Relaxed structures from a DFT study of gaseous ZnH(SiH3); name: hydrido(silyl)zinc

They can include metastable forms and fragments. An ion may have rearranged or come apart. Learned potentials proposed many of the starting structures.

The neutral form of ZnH(SiH3) (4 H, 1 Si and 1 Zn atoms, singlet), relaxed in ωB97X-D3(BJ):
6
pbc="F F F"
Zn 0.746 -0.879 -1.104
H 1.471 -1.739 -2.175
Si -0.359 0.424 0.531
H -1.835 0.229 0.495
H 0.088 0.084 1.91
H -0.11 1.88 0.343

The cation of ZnH(SiH3) (4 H, 1 Si and 1 Zn atoms, charge +1, doublet), relaxed in ωB97X-D3(BJ):
6
pbc="F F F"
Zn 0.755 -0.885 -1.111
H 1.482 -1.735 -2.179
Si -0.481 0.563 0.708
H -1.866 0.157 0.412
H 0.158 0.002 1.911
H -0.047 1.898 0.26

The anion of ZnH(SiH3) (4 H, 1 Si and 1 Zn atoms, charge -1, doublet), relaxed in ωB97X-D3(BJ):
6
pbc="F F F"
Zn -0.017 -1.45 -1.045
H 0.7 -1.605 -2.493
Si -0.123 0.407 0.529
H -1.53 0.836 0.857
H 0.43 0.068 1.89
H 0.541 1.744 0.262
